Relaxed crystal structures

AgMo2O6 (Pm), relaxed in r2SCAN:
{"group": "Pm", "cell": {"a": 3.784, "b": 3.72, "c": 9.22, "beta": 107.01}, "sites": [["Ag", "1b", 0.24, 0.5, 0.5], ["Mo", "1a", 0.2524, 0, 0.1708], ["Mo", "1b", 1.0137, 0.5, 0.8493], ["O", "1a", 0.3854, 0, 0.3693], ["O", "1a", 0.7381, 0, 0.1566], ["O", "1b", 0.206, 0.5, 0.1104], ["O", "1b", 0.8754, 0.5, 0.6505], ["O", "1b", 0.5244, 0.5, 0.8604], ["O", "1a", 1.0609, 0, 0.9118]]}

Ag3Mo2O8 (R-3m), relaxed in r2SCAN:
{"group": "R-3m", "cell": {"a": 6.388, "c": 16.272}, "sites": [["Ag", "9d", 0.5, 0, 0.5], ["Mo", "6c", 0, 0, 0.3849], ["O", "6c", 0, 0, 0.2766], ["O", "18h", 0.1817, -0.1817, 0.0886]]}

Ag8Mo3O12(AsO4) (P-4m2), relaxed in r2SCAN:
{"group": "P-4m2", "cell": {"a": 6.569, "c": 9.032}, "sites": [["As", "1a", 0, 0, 0], ["Mo", "1c", 0.5, 0.5, 0.5], ["Mo", "2g", 0, 0.5, 0.2663], ["Ag", "4j", 0.2488, 0, 0.3597], ["Ag", "4k", 0.2455, 0.5, 0.888], ["O", "4j", 0.2131, 0, 0.108], ["O", "4k", 0.2787, 0.5, 0.6131], ["O", "4k", 0.2218, 0.5, 0.1547], ["O", "4j", 0.2795, 0, 0.6184]]}

Pb8Mo7O28(AsO4) (P-4), relaxed in r2SCAN:
{"group": "P-4", "cell": {"a": 7.653, "c": 12.002}, "sites": [["As", "1a", 0, 0, 0], ["Mo", "1c", 0.5, 0.5, 0], ["Mo", "2g", 0, 0.5, 0.4991], ["Mo", "4h", 0.2506, 0.2518, 0.2469], ["Pb", "1b", 0, 0, 0.5], ["Pb", "1d", 0.5, 0.5, 0.5], ["Pb", "2g", 0, 0.5, -0.002], ["Pb", "4h", 0.2418, 0.7587, 0.2429], ["O", "4h", 0.1817, 0.9642, 0.0797], ["O", "4h", 0.6883, 0.4547, 0.0815], ["O", "4h", 0.1858, 0.4511, 0.5815], ["O", "4h", 0.9509, 0.3117, 0.4181], ["O", "4h", 0.4405, 0.2049, 0.1657], ["O", "4h", 0.0606, 0.308, 0.1698], ["O", "4h", 0.2011, 0.0647, 0.3287], ["O", "4h", 0.2992, 0.4353, 0.3306]]}

Hg8VMo7O32 (P2), relaxed in r2SCAN:
{"group": "P2", "cell": {"a": 11.237, "b": 6.147, "c": 10.242, "beta": 111.89}, "sites": [["V", "1a", 0, 0.1668, 0], ["Mo", "1b", 0, 0.1947, 0.5], ["Mo", "1c", 0.5, 0.6882, 0], ["Mo", "1d", 0.5, 0.6912, 0.5], ["Mo", "2e", -0.0021, 0.8114, 0.2479], ["Mo", "2e", 0.5033, 0.3071, 0.2513], ["Hg", "2e", 0.2467, 0.2477, 0.877], ["Hg", "2e", 0.247, 0.2538, 0.3691], ["Hg", "2e", 0.2506, 0.7498, 0.1244], ["Hg", "2e", 0.2492, 0.7507, 0.6235], ["O", "2e", 0.0994, 0.0792, 0.8971], ["O", "2e", 0.0967, 0.0956, 0.3895], ["O", "2e", 0.1002, 0.9113, 0.1429], ["O", "2e", 0.0986, 0.9136, 0.6424], ["O", "2e", 0.5986, 0.5855, 0.8932], ["O", "2e", 0.5986, 0.5887, 0.393], ["O", "2e", 0.601, 0.4065, 0.1433], ["O", "2e", 0.5994, 0.4104, 0.6445], ["O", "2e", 0.1013, 0.3535, 0.1044], ["O", "2e", 0.1148, 0.3666, 0.6097], ["O", "2e", 0.1146, 0.6436, 0.3603], ["O", "2e", 0.1137, 0.6333, 0.8602], ["O", "2e", 0.6131, 0.8602, 0.1121], ["O", "2e", 0.6133, 0.8635, 0.6113], ["O", "2e", 0.6167, 0.1382, 0.3662], ["O", "2e", 0.6098, 0.1325, 0.858]]}

KPb7Mo8O32 (P-4), relaxed in r2SCAN:
{"group": "P-4", "cell": {"a": 7.696, "c": 12.026}, "sites": [["K", "1b", 0, 0, 0.5], ["Mo", "1a", 0, 0, 0], ["Mo", "1c", 0.5, 0.5, 0], ["Mo", "2g", 0, 0.5, 0.4977], ["Mo", "4h", 0.2534, 0.2521, 0.2411], ["Pb", "1d", 0.5, 0.5, 0.5], ["Pb", "2g", 0, 0.5, 0.0012], ["Pb", "4h", 0.248, 0.7526, 0.2551], ["O", "4h", 0.1888, 0.9588, 0.0809], ["O", "4h", 0.689, 0.4602, 0.0813], ["O", "4h", 0.1875, 0.4462, 0.5787], ["O", "4h", 0.948, 0.3203, 0.4136], ["O", "4h", 0.4423, 0.2053, 0.1596], ["O", "4h", 0.06, 0.2974, 0.1632], ["O", "4h", 0.2121, 0.0684, 0.323], ["O", "4h", 0.3031, 0.4351, 0.3248]]}

Ag7Mo4O16 (R-3m), relaxed in r2SCAN:
{"group": "R-3m", "cell": {"a": 6.488, "c": 32.399}, "sites": [["Ag", "3b", 0, 0, 0.5], ["Ag", "18h", 0.5017, -0.5017, 0.2525], ["Mo", "6c", 0, 0, 0.1906], ["Mo", "6c", 0, 0, 0.3094], ["O", "6c", 0, 0, 0.1363], ["O", "6c", 0, 0, 0.3642], ["O", "18h", -0.1852, 0.1852, 0.043], ["O", "18h", -0.183, 0.183, 0.5419]]}

MoRh2Pt6 (P-31m), relaxed in r2SCAN:
{"group": "P-31m", "cell": {"a": 4.794, "c": 6.742}, "sites": [["Mo", "1a", 0, 0, 0], ["Rh", "2c", "1/3", "2/3", 0], ["Pt", "6k", 0.329, 0, 0.3249]]}

KPb7Mo8O32 (P-4), relaxed in HSE06:
{"group": "P-4", "cell": {"a": 7.71, "c": 12.146}, "sites": [["K", "1b", 0, 0, 0.5], ["Mo", "1a", 0, 0, 0], ["Mo", "1c", 0.5, 0.5, 0], ["Mo", "2g", 0, 0.5, 0.4967], ["Mo", "4h", 0.2536, 0.2521, 0.2389], ["Pb", "1d", 0.5, 0.5, 0.5], ["Pb", "2g", 0, 0.5, 0.0013], ["Pb", "4h", 0.2474, 0.7529, 0.2558], ["O", "4h", 0.1866, 0.9577, 0.0796], ["O", "4h", 0.687, 0.4598, 0.0799], ["O", "4h", 0.1843, 0.4434, 0.5764], ["O", "4h", 0.9444, 0.3231, 0.4141], ["O", "4h", 0.44, 0.2022, 0.1589], ["O", "4h", 0.062, 0.3007, 0.163], ["O", "4h", 0.2095, 0.0708, 0.3192], ["O", "4h", 0.3059, 0.4312, 0.3219]]}

KPb7Mo8O32 (I-4), relaxed in r2SCAN:
{"group": "I-4", "cell": {"a": 7.695, "c": 24.052}, "sites": [["K", "2a", 0, 0, 0], ["Pb", "2b", 0, 0, 0.5], ["Pb", "2c", 0, 0.5, 0.25], ["Pb", "2d", 0, 0.5, 0.75], ["Pb", "8g", 0.247, 0.7526, 0.8776], ["Mo", "4f", 0, 0.5, 0.9989], ["Mo", "4e", 0, 0, 0.2508], ["Mo", "8g", 0.253, 0.253, 0.8704], ["O", "8g", 0.1873, 0.4462, 0.0394], ["O", "8g", 0.948, 0.3202, 0.9568], ["O", "8g", 0.4419, 0.2069, 0.8295], ["O", "8g", 0.0593, 0.2988, 0.8317], ["O", "8g", 0.212, 0.0691, 0.9113], ["O", "8g", 0.3029, 0.4356, 0.9124], ["O", "8g", 0.1875, 0.96, 0.7903], ["O", "8g", 0.6906, 0.4594, 0.7907]]}

KPb7Mo8O32 (P-4), relaxed in r2SCAN:
{"group": "P-4", "cell": {"a": 5.444, "c": 24.082}, "sites": [["K", "1a", 0, 0, 0], ["Pb", "1b", 0, 0, 0.5], ["Pb", "2f", 0.5, 0.5, 0.248], ["Pb", "2g", 0, 0.5, 0.1194], ["Pb", "2g", 0, 0.5, 0.6255], ["Mo", "1c", 0.5, 0.5, 0], ["Mo", "1d", 0.5, 0.5, 0.5], ["Mo", "2e", 0, 0, 0.2506], ["Mo", "2g", 0, 0.5, 0.3741], ["Mo", "2g", 0, 0.5, 0.8685], ["O", "4h", 0.737, 0.6234, 0.042], ["O", "4h", 0.7347, 0.638, 0.5406], ["O", "4h", 0.2292, 0.1449, 0.2918], ["O", "4h", 0.1487, 0.7693, 0.2106], ["O", "4h", 0.2349, 0.6414, 0.3339], ["O", "4h", 0.1387, 0.2677, 0.4152], ["O", "4h", 0.2379, 0.648, 0.8289], ["O", "4h", 0.1386, 0.2732, 0.9096]]}
